Relaxed surfaces of V8B18Li7F2 (P-3m1)

Miller indices refer to the conventional cell with roughly a = 3.0 Å, c = 42.9 Å. A slab's termination, or an adsorbate's site, needn't be the most stable one. Unless it was free, the lattice is the bulk crystal's, which may come from another functional.

A (10-12) slab (72 B, 8 F, 28 Li and 32 V atoms), relaxed in r2SCAN with the first 76 atoms held:
140
Lattice="2.9764 0 0 0 43.1822 0 0 0 28.5342" pbc="T T F"
B 0 1.969 11.641
Li 1.488 22.821 11.553
V 1.488 9.539 11.686
V 0 31.489 11.729
B 1.488 39.06 11.774
Li 0 18.207 11.863
B 0 4.966 12.002
Li 1.488 12.626 12.057
V 0 34.466 12.087
B 1.488 42.054 12.134
F 0 21.584 12.269
B 0 7.964 12.362
B 1.488 29.856 12.398
V 0 37.461 12.448
B 1.488 1.866 12.494
B 0 10.968 12.723
Li 0 25.354 12.723
B 1.488 32.859 12.76
V 0 40.456 12.808
B 1.488 4.864 12.855
Li 1.488 20.36 12.987
B 1.488 35.857 13.12
V 0 0.264 13.167
B 1.488 7.862 13.215
Li 0 15.366 13.252
B 0 29.753 13.251
V 0 3.259 13.527
B 1.488 38.854 13.48
B 1.488 10.865 13.577
B 0 32.756 13.613
F 0 19.136 13.706
B 1.488 41.849 13.841
V 0 6.254 13.888
Li 1.488 28.095 13.917
B 0 35.754 13.973
Li 0 22.513 14.112
B 1.488 1.661 14.201
V 0 9.231 14.246
V 1.488 31.181 14.289
B 0 38.752 14.334
Li 1.488 17.899 14.422
B 1.488 4.658 14.561
Li 0 12.318 14.617
V 1.488 34.158 14.647
B 0 41.746 14.694
F 1.488 21.277 14.828
B 1.488 7.657 14.922
B 0 29.548 14.958
V 1.488 37.153 15.007
B 0 1.558 15.054
B 1.488 10.66 15.283
Li 1.488 25.046 15.282
B 0 32.551 15.319
B 0 4.556 15.414
V 1.488 40.148 15.367
Li 0 20.052 15.547
B 0 35.549 15.679
V 1.488 43.139 15.726
B 0 7.554 15.775
Li 1.488 15.059 15.812
B 1.488 29.445 15.811
B 0 38.547 16.04
V 1.488 2.952 16.087
B 0 10.557 16.136
B 1.488 32.448 16.172
F 1.488 18.828 16.265
V 1.488 5.947 16.447
B 0 41.541 16.4
Li 0 27.787 16.477
B 1.488 35.446 16.532
Li 1.488 22.206 16.671
B 0 1.353 16.76
V 1.488 8.924 16.805
V 0 30.873 16.848
B 1.488 38.444 16.893
Li 0 17.592 16.982
B 1.488 30.521 7.529
B 1.488 33.475 7.862
B 0 30.361 8.029
B 0 33.533 8.41
B 1.488 39.458 8.612
Li 1.488 28.695 8.8
B 0 39.392 9.126
Li 0 22.845 9.214
V 1.488 31.818 9.227
B 1.488 2.233 9.304
V 1.488 34.707 9.639
B 1.488 5.318 9.675
B 0 2.072 9.829
F 1.488 21.776 9.846
B 0 30.129 9.804
V 1.488 37.823 9.996
Li 1.488 25.567 10.117
B 0 5.322 10.228
B 0 33.206 10.194
B 0 36.189 10.448
V 1.488 40.704 10.358
Li 0 20.552 10.629
V 1.488 0.617 10.745
B 1.488 30.059 10.674
Li 1.488 15.462 10.793
B 0 39.17 10.912
V 1.488 3.574 10.989
B 1.488 33.068 11.051
B 0 42.171 11.197
F 1.488 19.409 11.311
Li 0 28.409 11.365
B 1.488 36.08 11.357
V 1.488 6.497 11.464
V 0 33.908 17.092
B 0 4.336 17.167
Li 1.488 12.001 17.17
F 0 21.003 17.223
B 1.488 41.435 17.258
V 0 36.804 17.436
B 0 7.342 17.483
B 1.488 1.243 17.702
Li 0 24.95 17.741
V 0 39.902 17.81
B 0 10.352 17.858
Li 1.488 19.861 17.905
B 1.488 4.212 18.09
V 0 42.79 18.175
B 1.488 7.205 18.34
B 1.488 35.233 18.308
V 0 2.646 18.449
Li 0 14.844 18.419
B 1.488 10.279 18.729
F 0 18.637 18.687
B 0 35.158 18.828
V 0 5.704 18.897
B 1.488 41.208 19.036
V 0 8.591 19.31
Li 1.488 17.567 19.32
B 0 41.151 19.558
Li 0 11.715 19.734
B 1.488 6.878 20.122
B 1.488 10.049 20.504
B 0 6.935 20.674
B 0 9.889 21.004

A (01-15) slab (90 B, 10 F, 35 Li and 40 V atoms), relaxed in r2SCAN with the first 63 atoms held:
175
Lattice="2.9764 0 0 -1.4882 44.7686 0 0 0 26.8349" pbc="T T F"
B 0 31.469 11.169
V 0 7.22 11.281
V 0 42.584 11.416
V 1.488 33.193 11.548
B 0 12.063 11.619
B 1.488 8.919 11.667
B 1.488 2.641 11.76
B 1.488 44.274 11.806
B 0 34.86 11.944
B 1.488 38 11.897
Li 1.488 13.811 11.991
Li 0 16.801 11.99
Li 1.488 19.59 12.048
V 0 4.331 12.149
Li 0 22.013 12.217
V 0 39.695 12.285
Li 1.488 24.436 12.386
Li 0 27.226 12.445
Li 1.488 30.216 12.443
B 1.488 6.027 12.537
B 0 9.166 12.49
B 0 44.521 12.628
B 1.488 41.386 12.674
B 0 31.964 12.815
B 1.488 35.108 12.767
V 1.488 10.834 12.886
V 0 1.442 13.018
V 0 36.807 13.153
B 0 12.558 13.265
B 1.488 3.136 13.406
B 0 6.274 13.36
F 1.488 21.179 13.365
F 0 23.59 13.538
B 1.488 38.494 13.543
B 0 41.633 13.497
B 1.488 32.211 13.638
V 1.488 7.962 13.749
V 1.488 43.327 13.885
V 0 33.935 14.016
B 0 9.661 14.136
B 1.488 12.805 14.088
B 0 3.383 14.229
B 1.488 0.247 14.274
B 1.488 35.602 14.412
B 0 38.742 14.366
Li 0 14.553 14.46
Li 1.488 17.543 14.458
Li 0 20.332 14.517
V 1.488 5.073 14.618
Li 1.488 22.755 14.686
V 1.488 40.438 14.753
Li 0 25.178 14.854
Li 1.488 27.968 14.913
Li 0 30.958 14.911
B 0 6.769 15.005
B 1.488 9.908 14.959
B 0 0.495 15.097
B 0 42.128 15.142
B 0 35.85 15.235
B 1.488 32.706 15.283
V 0 11.576 15.355
V 1.488 2.184 15.486
V 1.488 37.549 15.622
Li 0 25.989 7.321
Li 1.488 28.969 7.449
V 0 38.324 7.538
B 0 7.723 7.641
Li 0 20.688 7.669
Li 1.488 23.276 7.698
B 1.488 39.854 7.717
B 1.488 4.59 7.753
B 0 43.138 7.753
B 1.488 33.742 7.903
B 0 30.585 8.018
V 1.488 9.262 8.055
B 0 4.815 8.233
V 1.488 44.668 8.204
V 0 35.227 8.328
B 0 10.84 8.366
B 0 40.288 8.359
B 1.488 1.562 8.456
B 1.488 30.897 8.507
B 1.488 37.005 8.478
F 1.488 19.961 8.623
V 1.488 6.523 8.79
F 0 22.316 8.793
V 1.488 41.902 8.927
B 0 1.941 9.15
B 1.488 11.261 9.066
V 0 32.506 9.094
B 0 8.169 9.259
B 0 37.251 9.382
B 0 43.536 9.384
Li 0 12.944 9.472
B 1.488 34.144 9.526
Li 1.488 16.084 9.605
Li 0 18.955 9.591
V 1.488 3.554 9.698
Li 1.488 26.538 9.814
V 1.488 38.938 9.82
Li 1.488 21.409 9.905
B 0 5.264 10.002
Li 0 23.834 10.033
Li 0 29.498 9.988
B 1.488 8.424 10.056
B 0 40.657 10.142
B 1.488 43.803 10.192
B 1.488 31.266 10.315
B 0 34.398 10.327
V 0 10.09 10.469
V 1.488 0.703 10.592
V 1.488 36.092 10.689
B 1.488 11.813 10.752
B 0 2.377 10.911
B 1.488 5.526 10.858
F 0 20.501 10.977
B 1.488 40.895 10.997
F 1.488 22.935 11.128
B 0 37.764 11.058
F 0 21.787 15.736
B 1.488 7.004 15.844
B 1.488 13.288 15.762
F 1.488 24.273 15.787
B 0 3.873 15.905
B 0 39.244 16.044
B 1.488 42.392 15.991
V 0 8.675 16.215
B 0 32.957 16.151
V 0 44.065 16.311
V 1.488 34.678 16.434
B 1.488 10.37 16.577
B 0 13.498 16.604
B 0 0.966 16.711
B 1.488 4.111 16.761
Li 1.488 21.043 16.826
B 0 36.346 16.847
Li 1.488 15.268 16.916
B 1.488 39.506 16.9
V 0 5.829 17.083
Li 0 18.199 17.061
Li 0 23.613 17.053
V 0 41.215 17.204
Li 0 28.878 17.3
B 0 10.622 17.379
Li 1.488 31.847 17.438
B 1.488 1.232 17.518
B 1.488 7.515 17.52
B 1.488 36.602 17.644
V 1.488 12.256 17.825
Li 1.488 25.915 17.798
B 0 33.515 17.839
B 1.488 42.828 17.753
V 0 2.866 17.976
F 1.488 22.454 18.057
F 0 25.05 18.121
V 0 38.249 18.112
B 0 7.761 18.424
B 0 13.876 18.409
B 0 43.206 18.447
B 1.488 4.479 18.543
B 1.488 33.936 18.539
V 1.488 9.536 18.576
V 0 0.1 18.698
B 1.488 39.955 18.67
V 0 35.511 18.85
B 1.488 14.192 18.892
B 0 11.017 19.005
Li 0 21.885 19.036
B 1.488 1.63 19.15
B 0 40.179 19.15
B 0 4.913 19.186
B 1.488 37.05 19.262
V 1.488 6.443 19.365
Li 0 15.832 19.43
Li 1.488 18.91 19.531

A (01-15) slab (90 B, 10 F, 35 Li and 40 V atoms), relaxed in r2SCAN with the first 66 atoms held:
175
Lattice="2.9764 0 0 -1.4882 44.7686 0 0 0 26.8098" pbc="T T F"
V 0 38.291 11.141
B 0 7.758 11.348
B 0 14.042 11.253
B 1.488 4.62 11.394
F 1.488 22.663 11.353
F 0 25.074 11.526
B 1.488 39.978 11.531
B 0 43.117 11.485
B 1.488 33.695 11.626
V 1.488 9.446 11.738
V 0 0.042 11.873
V 0 35.419 12.005
B 0 11.145 12.124
B 1.488 14.289 12.076
B 0 4.867 12.217
B 1.488 1.731 12.262
Li 0 16.037 12.448
Li 1.488 19.027 12.446
B 1.488 37.087 12.401
B 0 40.226 12.354
Li 0 21.816 12.505
V 1.488 6.557 12.606
Li 1.488 24.239 12.674
V 1.488 41.922 12.742
Li 0 26.663 12.843
B 1.488 11.392 12.947
Li 1.488 29.452 12.901
Li 0 32.442 12.9
B 0 8.253 12.994
B 0 1.979 13.085
B 0 43.612 13.131
B 0 37.334 13.224
V 0 13.06 13.343
B 1.488 34.19 13.271
V 1.488 3.668 13.475
V 1.488 39.033 13.61
B 1.488 14.784 13.722
B 1.488 8.501 13.816
F 0 23.405 13.822
B 0 5.362 13.863
F 1.488 25.816 13.994
B 0 40.721 14
B 1.488 43.859 13.954
B 0 34.437 14.094
V 0 10.188 14.206
V 1.488 0.784 14.342
B 0 15.031 14.545
V 1.488 36.161 14.473
B 1.488 11.887 14.593
B 0 2.474 14.731
B 1.488 5.609 14.686
B 1.488 40.968 14.823
Li 1.488 16.779 14.917
Li 0 19.769 14.915
B 0 37.829 14.869
Li 1.488 22.558 14.974
V 0 7.299 15.075
Li 0 24.982 15.142
V 0 42.664 15.21
Li 1.488 27.405 15.311
B 0 12.134 15.416
Li 0 30.194 15.37
Li 1.488 33.184 15.368
B 1.488 8.995 15.462
B 1.488 2.721 15.554
B 1.488 44.354 15.599
Li 0 19.834 7.245
B 0 3.5 7.361
Li 1.488 17.117 7.415
B 1.488 0.319 7.478
Li 0 14.199 7.459
B 0 38.864 7.495
B 1.488 35.705 7.625
V 1.488 5.03 7.805
Li 1.488 28.158 7.808
V 1.488 40.392 7.933
B 0 0.539 7.954
B 0 6.691 8.041
Li 0 31.133 7.964
B 1.488 9.938 8.073
Li 1.488 22.729 8.059
Li 0 25.385 8.137
B 0 35.917 8.11
B 0 42.054 8.184
V 1.488 2.265 8.502
V 0 11.443 8.514
B 1.488 32.763 8.512
B 1.488 7.115 8.662
V 1.488 37.626 8.663
B 1.488 13.13 8.8
B 1.488 42.426 8.875
B 0 3.909 8.984
B 0 33.032 9.048
F 0 22.125 9.094
F 1.488 24.481 9.13
B 0 39.269 9.118
V 0 8.694 9.253
V 0 44.04 9.424
B 0 13.461 9.588
V 1.488 34.693 9.583
B 0 0.987 9.719
B 1.488 10.355 9.706
B 1.488 4.155 9.783
Li 0 18.29 9.808
Li 1.488 15.19 9.911
B 0 36.365 9.87
B 1.488 39.51 9.918
Li 1.488 21.084 9.99
V 0 5.824 10.184
Li 0 23.54 10.33
Li 0 28.707 10.298
V 0 41.191 10.324
B 1.488 7.506 10.474
B 0 10.639 10.508
Li 1.488 25.968 10.45
Li 1.488 31.7 10.473
B 1.488 1.241 10.577
B 1.488 42.862 10.636
B 1.488 36.604 10.727
B 0 33.454 10.799
V 1.488 12.303 10.896
V 0 2.924 11.009
B 1.488 38.096 15.699
V 1.488 13.784 15.804
B 0 34.946 15.76
V 0 4.406 15.942
F 0 26.678 16.107
V 0 39.779 16.073
B 0 15.488 16.225
F 1.488 23.963 16.172
B 1.488 6.086 16.308
B 0 9.231 16.336
B 1.488 41.456 16.44
B 0 44.603 16.464
V 1.488 10.9 16.628
B 1.488 35.189 16.602
V 0 1.551 16.791
V 0 36.942 16.926
B 0 12.575 17.027
B 0 6.359 17.114
B 1.488 15.736 17.081
B 1.488 3.239 17.236
B 0 41.732 17.243
Li 0 17.509 17.309
Li 0 23.516 17.31
Li 1.488 20.314 17.369
B 1.488 38.63 17.372
V 1.488 8.032 17.549
V 1.488 43.383 17.667
B 1.488 12.801 17.823
Li 1.488 30.904 17.841
Li 0 27.158 17.894
Li 0 34.027 17.87
B 0 3.492 18.143
B 0 9.596 18.148
B 1.488 0.206 18.256
V 1.488 5.271 18.31
V 0 14.395 18.306
B 1.488 35.703 18.283
B 0 38.902 18.275
V 1.488 40.648 18.443
B 0 6.757 18.748
B 1.488 10.012 18.768
B 1.488 16.269 18.795
F 1.488 26.819 18.768
B 0 0.636 18.898
F 0 24.249 18.9
B 0 42.137 18.874
V 0 11.671 18.998
B 0 36.126 18.998
V 1.488 2.17 19.077
B 0 16.419 19.234
V 1.488 37.605 19.227
Li 1.488 25.126 19.287
B 1.488 13.214 19.444

A (10-15) slab (90 B, 10 F, 35 Li and 40 V atoms), relaxed in r2SCAN with the first 65 atoms held:
175
Lattice="2.9764 0 0 1.4882 44.7686 0 0 0 26.7445" pbc="T T F"
V 2.976 43.985 11.19
V 2.976 8.608 11.322
Li 2.976 14.822 11.396
B 1.488 29.737 11.393
B 2.976 32.882 11.442
F 2.976 21.116 11.494
B 2.976 39.16 11.534
B 1.488 42.295 11.58
B 2.976 3.801 11.671
B 1.488 6.94 11.718
Li 2.976 27.989 11.765
V 1.488 37.469 11.923
Li 1.488 19.787 11.991
V 1.488 2.105 12.059
Li 2.976 11.585 12.217
B 1.488 32.634 12.264
B 2.976 35.773 12.311
B 2.976 0.415 12.448
B 2.976 42.048 12.403
B 2.976 6.693 12.541
F 2.976 18.458 12.489
B 1.488 9.837 12.589
Li 2.976 24.752 12.587
V 2.976 30.967 12.66
V 1.488 40.358 12.792
V 1.488 4.994 12.927
Li 1.488 17.117 12.983
B 1.488 29.243 13.039
B 1.488 35.526 13.134
B 2.976 38.665 13.18
B 1.488 0.167 13.271
B 2.976 3.306 13.317
B 2.976 9.589 13.412
Li 2.976 21.715 13.468
V 2.976 33.838 13.524
V 1.488 43.242 13.659
V 1.488 7.865 13.791
Li 1.488 14.08 13.864
B 2.976 28.995 13.862
B 1.488 32.139 13.91
F 1.488 20.374 13.962
B 1.488 38.417 14.003
B 2.976 41.553 14.048
B 1.488 3.059 14.14
B 2.976 6.198 14.187
Li 1.488 27.247 14.234
V 2.976 36.727 14.392
V 2.976 1.363 14.527
Li 2.976 19.045 14.46
Li 1.488 10.843 14.686
B 2.976 31.892 14.733
B 1.488 35.031 14.779
B 1.488 41.306 14.871
B 2.976 44.441 14.917
B 1.488 5.951 15.009
F 1.488 17.716 14.957
B 2.976 9.095 15.057
Li 1.488 24.01 15.055
V 1.488 30.225 15.129
V 2.976 39.616 15.26
V 2.976 4.252 15.396
Li 2.976 16.375 15.451
B 2.976 28.501 15.508
B 2.976 34.784 15.602
B 1.488 37.923 15.649
Li 2.976 12.797 7.216
B 1.488 34.08 7.418
B 2.976 37.212 7.529
B 2.976 43.418 7.544
B 2.976 1.827 7.663
B 2.976 8.037 7.68
Li 2.976 26.005 7.663
B 1.488 11.215 7.771
Li 1.488 18.591 7.833
V 2.976 32.539 7.833
F 2.976 19.48 7.867
B 1.488 36.983 8.007
V 1.488 41.887 7.985
B 1.488 1.6 8.137
V 1.488 6.511 8.124
B 1.488 30.96 8.141
B 2.976 10.868 8.249
B 2.976 40.221 8.232
B 2.976 4.849 8.375
Li 2.976 22.936 8.61
V 2.976 35.281 8.567
V 1.488 44.649 8.689
V 1.488 9.255 8.846
Li 1.488 15.353 8.837
B 2.976 30.54 8.843
B 1.488 39.853 8.926
B 1.488 33.634 9.036
B 1.488 4.477 9.065
F 1.488 21.861 9.178
Li 1.488 28.812 9.224
B 2.976 43.006 9.166
B 2.976 7.641 9.306
Li 2.976 20.395 9.435
V 2.976 38.246 9.478
V 2.976 2.869 9.609
Li 1.488 12.298 9.754
B 2.976 33.379 9.834
B 1.488 36.537 9.777
B 1.488 1.157 9.906
B 1.488 42.764 9.966
B 1.488 7.393 10.108
B 2.976 10.52 10.061
Li 1.488 25.483 10.114
F 1.488 19.109 10.21
V 1.488 31.711 10.243
V 2.976 41.093 10.37
V 2.976 5.716 10.505
Li 2.976 17.946 10.51
B 2.976 29.986 10.525
B 2.976 36.276 10.634
B 1.488 39.421 10.689
B 2.976 0.902 10.764
B 1.488 4.054 10.824
B 1.488 10.315 10.908
Li 1.488 22.332 10.997
V 1.488 34.588 11.064
B 1.488 2.555 15.81
B 1.488 44.193 15.756
B 1.488 8.844 15.934
Li 1.488 21.028 15.858
V 1.488 33.118 15.985
V 2.976 42.509 16.132
V 2.976 7.115 16.211
Li 2.976 13.256 16.31
F 2.976 19.685 16.327
B 2.976 31.428 16.349
B 1.488 28.302 16.362
B 2.976 37.683 16.515
B 1.488 40.83 16.492
B 1.488 5.454 16.621
B 2.976 2.305 16.664
Li 2.976 26.518 16.682
Li 1.488 18.364 16.775
V 1.488 35.967 16.843
V 1.488 0.591 16.988
B 1.488 31.172 17.15
Li 2.976 10.016 17.255
F 2.976 17.035 17.286
B 2.976 34.282 17.285
B 2.976 40.56 17.298
B 2.976 5.174 17.427
B 1.488 43.673 17.43
B 1.488 8.285 17.611
Li 2.976 23.326 17.638
V 2.976 29.537 17.583
Li 1.488 15.591 17.736
V 1.488 38.908 17.718
V 1.488 3.536 17.866
B 1.488 27.946 18.177
B 1.488 34.034 18.188
B 2.976 7.856 18.312
Li 2.976 20.283 18.257
V 2.976 32.258 18.348
B 2.976 37.316 18.305
B 2.976 43.422 18.337
B 2.976 1.939 18.455
V 1.488 41.647 18.497
V 1.488 6.279 18.628
F 1.488 18.981 18.645
B 2.976 27.609 18.662
B 1.488 30.774 18.775
Li 1.488 12.974 18.895
B 1.488 36.886 18.947
B 2.976 40.159 18.929
B 1.488 1.503 19.097
B 2.976 4.74 19.055
Li 2.976 17.803 19.062
V 2.976 35.353 19.127
Li 1.488 26.018 19.202
V 1.488 44.74 19.274

A (10-11) slab (72 B, 8 F, 28 Li and 32 V atoms), relaxed in r2SCAN with the first 66 atoms held:
140
Lattice="2.9764 0 0 1.4882 42.9508 0 0 0 27.5848" pbc="T T F"
B 1.488 42.538 11.436
Li 2.976 28.865 11.474
B 2.976 2.598 11.617
Li 1.488 16.12 11.569
V 2.976 31.968 11.661
B 2.976 5.612 11.798
F 1.488 19.909 11.797
V 2.976 34.961 11.841
B 2.976 8.626 11.979
Li 1.488 23.305 12.001
V 2.976 37.972 12.022
B 2.976 11.645 12.161
V 2.976 40.984 12.203
V 1.488 1.039 12.384
B 1.488 30.377 12.426
V 1.488 4.05 12.565
Li 2.976 18.718 12.586
B 1.488 33.397 12.608
V 1.488 7.061 12.746
F 2.976 22.113 12.79
B 1.488 36.411 12.789
V 1.488 10.055 12.926
Li 2.976 25.903 13.018
B 1.488 39.425 12.97
Li 1.488 13.158 13.112
B 1.488 42.435 13.151
B 2.976 2.495 13.332
B 2.976 30.325 13.284
B 2.976 5.509 13.513
B 2.976 33.345 13.465
Li 1.488 20.934 13.58
B 2.976 36.359 13.646
B 2.976 8.523 13.694
B 2.976 39.373 13.828
B 2.976 11.542 13.876
Li 1.488 28.71 14.047
B 2.976 42.384 14.009
Li 2.976 15.965 14.142
B 1.488 2.443 14.19
V 1.488 31.813 14.234
B 1.488 5.457 14.371
F 2.976 19.755 14.37
V 1.488 34.806 14.414
B 1.488 8.471 14.552
Li 2.976 23.15 14.574
V 1.488 37.818 14.595
B 1.488 11.49 14.734
V 1.488 40.829 14.776
V 2.976 0.884 14.957
B 2.976 30.223 14.999
V 2.976 3.896 15.138
Li 1.488 18.563 15.159
B 2.976 33.242 15.181
V 2.976 6.907 15.319
F 1.488 21.958 15.363
B 2.976 36.256 15.362
V 2.976 9.9 15.499
B 2.976 39.27 15.543
Li 1.488 25.748 15.591
Li 2.976 13.003 15.685
B 2.976 42.28 15.724
B 1.488 2.34 15.905
B 1.488 30.171 15.857
B 1.488 33.19 16.038
B 1.488 5.354 16.086
Li 2.976 20.779 16.153
B 1.488 30.759 7.524
B 1.488 33.73 7.681
B 2.976 30.629 8.032
B 2.976 33.815 8.229
B 2.976 2.789 8.433
Li 1.488 29.014 8.894
B 1.488 2.76 8.961
V 1.488 32.155 9.138
V 1.488 35.059 9.384
V 1.488 38.128 9.633
Li 2.976 23.278 9.672
B 2.976 30.503 9.819
V 1.488 41.135 9.824
V 2.976 1.24 9.923
B 2.976 33.591 10.029
V 2.976 4.147 10.098
B 2.976 36.597 10.099
F 1.488 22.249 10.335
B 2.976 39.595 10.286
V 2.976 7.207 10.388
Li 1.488 26.017 10.423
Li 2.976 13.189 10.488
B 2.976 42.585 10.482
V 2.976 10.235 10.564
B 1.488 30.481 10.695
B 1.488 2.651 10.752
B 1.488 5.678 10.842
B 1.488 33.506 10.89
B 1.488 8.68 11.026
B 1.488 36.526 11.028
Li 2.976 21 11.151
B 1.488 39.533 11.228
B 1.488 11.613 11.288
B 1.488 36.191 16.236
B 1.488 8.35 16.281
B 1.488 39.214 16.427
B 1.488 11.393 16.456
V 2.976 31.607 16.569
B 1.488 42.243 16.603
Li 2.976 28.61 16.67
B 2.976 2.282 16.84
Li 1.488 15.773 16.765
V 2.976 34.713 16.848
F 1.488 19.553 16.853
B 2.976 5.277 16.961
B 2.976 8.287 17.146
V 2.976 37.655 17.13
Li 1.488 22.968 17.175
B 2.976 11.373 17.331
V 2.976 40.677 17.307
V 1.488 0.683 17.393
V 1.488 3.805 17.58
Li 2.976 18.381 17.62
V 1.488 6.741 17.849
F 2.976 21.777 17.768
V 1.488 9.723 17.998
B 1.488 35.928 18.031
Li 2.976 25.781 18.052
Li 1.488 12.922 18.204
B 1.488 39.105 18.214
B 1.488 42.275 18.423
Li 1.488 20.657 18.488
B 2.976 35.983 18.569
B 2.976 5.023 18.768
B 2.976 39.076 18.778
B 2.976 8.187 18.938
B 2.976 42.138 18.944
B 2.976 11.288 19.114
B 1.488 5.096 19.303
F 2.976 19.48 19.28
Li 2.976 15.702 19.356
B 1.488 8.15 19.5
B 1.488 11.187 19.602
Li 1.488 18.437 19.986

A (10-14) slab (90 B, 10 F, 35 Li and 40 V atoms), relaxed in r2SCAN with the first 62 atoms held:
175
Lattice="2.9764 0 0 0 44.0957 0 0 0 27.003" pbc="T T F"
V 1.488 37.89 11.277
B 1.488 1.526 11.369
B 0 42.488 11.499
V 0 6.125 11.591
Li 0 28.417 11.65
B 1.488 10.74 11.817
F 0 21.539 11.763
B 0 36.219 11.759
B 1.488 33.082 11.888
Li 0 15.249 12.018
V 1.488 40.823 11.982
B 1.488 4.461 12.075
B 0 1.325 12.204
V 0 9.04 12.292
Li 1.488 20.24 12.335
V 0 31.439 12.377
B 0 39.154 12.465
B 1.488 36.018 12.594
Li 0 25.23 12.651
V 1.488 43.752 12.687
B 1.488 7.398 12.781
B 0 4.261 12.91
F 0 18.94 12.906
B 1.488 29.739 12.852
Li 0 12.063 13.019
V 0 34.355 13.078
B 0 42.087 13.17
B 1.488 38.953 13.3
V 1.488 2.589 13.392
B 1.488 10.339 13.488
Li 1.488 17.629 13.474
B 0 7.197 13.616
B 1.488 32.68 13.559
Li 0 22.248 13.701
B 0 29.538 13.687
V 0 37.288 13.783
B 0 0.923 13.875
B 1.488 41.886 14.005
V 1.488 5.522 14.097
Li 1.488 27.814 14.156
B 0 10.137 14.324
F 1.488 20.936 14.27
B 1.488 35.616 14.265
B 0 32.479 14.394
Li 1.488 14.646 14.524
V 0 40.221 14.489
B 0 3.859 14.581
B 1.488 0.722 14.711
V 1.488 8.438 14.799
Li 0 19.637 14.841
V 1.488 30.836 14.883
B 1.488 38.552 14.971
B 0 35.415 15.1
Li 1.488 24.628 15.157
V 0 43.149 15.193
B 0 6.795 15.287
B 1.488 3.658 15.417
F 1.488 18.338 15.412
B 0 29.137 15.358
Li 1.488 11.46 15.526
V 1.488 33.752 15.584
B 1.488 41.484 15.676
V 0 10.119 7.509
Li 0 26.026 7.585
V 0 32.599 7.552
B 0 40.299 7.616
Li 1.488 21.282 7.688
B 1.488 37.136 7.662
B 1.488 8.584 7.761
V 1.488 0.784 7.874
Li 0 13.047 7.86
B 1.488 31.136 7.863
B 0 5.354 7.963
B 1.488 40.106 8.103
F 0 20.119 8.152
V 0 35.675 8.173
B 0 43.351 8.154
B 0 8.205 8.427
B 1.488 11.394 8.418
B 1.488 33.945 8.43
V 1.488 3.892 8.48
Li 1.488 18.83 8.603
B 0 30.756 8.601
B 0 2.142 8.738
V 0 38.453 8.764
B 1.488 43.025 8.881
Li 0 23.518 8.954
V 1.488 6.667 9.101
Li 1.488 29.059 9.069
B 0 11.289 9.28
B 0 33.734 9.347
B 1.488 36.82 9.306
Li 1.488 15.805 9.377
F 1.488 22.118 9.435
V 0 41.437 9.511
B 0 5.053 9.614
B 1.488 1.947 9.663
V 1.488 9.607 9.829
V 1.488 32.076 9.884
B 1.488 39.766 9.896
Li 0 20.808 9.991
B 0 36.616 10.116
V 0 0.285 10.197
B 0 7.96 10.231
Li 1.488 25.93 10.18
B 0 30.339 10.302
B 1.488 4.836 10.434
Li 1.488 12.635 10.445
F 1.488 19.507 10.503
V 1.488 34.95 10.58
B 1.488 42.699 10.645
B 0 39.554 10.762
V 0 3.182 10.888
B 0 10.937 10.967
Li 0 18.184 11.041
B 0 33.297 11.046
B 1.488 7.779 11.092
B 1.488 30.142 11.158
Li 1.488 22.854 11.28
B 0 38.354 15.819
V 0 1.984 15.891
B 0 9.737 16.013
Li 0 17.159 15.988
B 1.488 6.561 16.135
B 0 32.088 16.092
Li 1.488 21.565 16.214
B 1.488 28.947 16.195
V 1.488 36.698 16.285
B 1.488 0.329 16.415
B 0 41.276 16.532
V 0 4.926 16.554
F 0 20.423 16.579
Li 0 27.216 16.616
B 0 35.031 16.746
B 1.488 9.549 16.88
B 1.488 3.272 17.049
Li 0 14.092 17.027
B 1.488 31.892 16.96
V 1.488 39.596 16.981
V 0 7.77 17.243
B 0 0.123 17.284
V 0 30.235 17.341
Li 1.488 19.194 17.432
B 0 37.929 17.519
B 1.488 34.833 17.56
Li 0 24.234 17.74
V 1.488 42.541 17.665
F 0 17.753 17.774
B 0 3.08 17.861
B 1.488 6.248 17.934
Li 0 10.948 18.009
B 1.488 28.628 17.97
V 0 33.202 18.087
B 0 40.955 18.297
V 1.488 1.465 18.426
Li 1.488 16.716 18.402
B 1.488 37.741 18.443
B 0 28.367 18.531
B 0 5.923 18.637
B 1.488 9.155 18.621
B 1.488 31.548 18.742
V 0 35.991 18.69
F 1.488 20.198 18.945
Li 0 21.087 18.939
V 1.488 4.263 18.974
B 1.488 40.628 19.023
B 0 8.975 19.082
B 0 43.88 19.074
Li 1.488 26.843 19.216
B 0 31.371 19.24
B 1.488 34.53 19.205
V 0 39.099 19.304
B 0 2.763 19.503
Li 1.488 13.702 19.482
B 1.488 43.68 19.557
